Computed properties of Zn4RhNi (I4/mmm)

Zn4RhNi was modelled from Mg4RhNi (I422; itself a constructed crystal) by replacing Mg by Zn.

How was it computed?
Structure relaxed by r2SCAN in a DFT program. Relaxed separately: the hybrid HSE06.

Computing times, on virtual CPUs of a shared AMD EPYC server
Method | k-points | One run
r2SCAN | 9×9×9 | 56 s on 1 CPU
r2SCAN+rVV10 | 9×9×9 | 27 s on 1 CPU
HSE06 | 7×7×7 | 36 s on 4 CPUs
HSE12s | 7×7×7 | 46 s on 4 CPUs
One run is the wall time to compute the 6-atom cell from scratch, at fixed geometry with those k-points, plus any analysis of its bands, orbitals and charges, which differs between methods.

The properties listed below are for a state with no moment on Ni. The plasma energy is the unscreened one, from the bands' slopes on the Fermi surface, which was sampled on a fine grid of its own, and not on the k-mesh. It is not the plasmon's energy, which is shifted by transitions between bands. Among metals that have been measured, Drude fits to optical data mostly come within 10% of such values for simple and noble metals. They are up to about 40% lower for transition metals and their compounds, and lower still for strongly correlated ones. The mean over directions is a root mean square. The resistivity is only the part that phonons cause in a perfect, ordered crystal, by the Boltzmann equation with harmonic phonons and no thermal expansion. In tests, half of 74 compounds measured 1.1 to 2 times r2SCAN's value, or 1.2 to 2.1 times PBEsol's, in part from their defects. A quarter measured more, carbides often several times as much, and a few about a third less than was computed. The mean over directions is the inverse of the mean conductivity, and is near a polycrystal's value. HSE06 tends to make a metal's bands too wide and its moments too large, so a GGA is often nearer to measurement.

Where are the atoms?
{"space_group": "I4/mmm (No. 139)", "abc_angstrom": [5.894, 5.894, 5.405], "angles": [90, 90, 90], "sites": [["Zn", "8f", 0.25, 0.25, 0.25], ["Ni", "2a", 0, 0, 0], ["Rh", "2b", 0, 0, 0.5]]}

What is known of its stability?
At 0 K, r2SCAN finds no imaginary vibration in a supercell of 48 atoms.

What does the calculation predict?
Formation energy (eV/atom): r2SCAN gives −0.263, HSE06 gives −0.313
Volume per atom (Å³): r2SCAN gives 15.65, HSE06 gives 16.02
Resistivity from phonons at 300 K (mean over directions), in μΩ cm: r2SCAN gives 8.36
Drude plasma energy (mean over directions), in eV: r2SCAN gives 6.10

It has no band gap in r2SCAN. It has none in HSE06 or HSE12s either.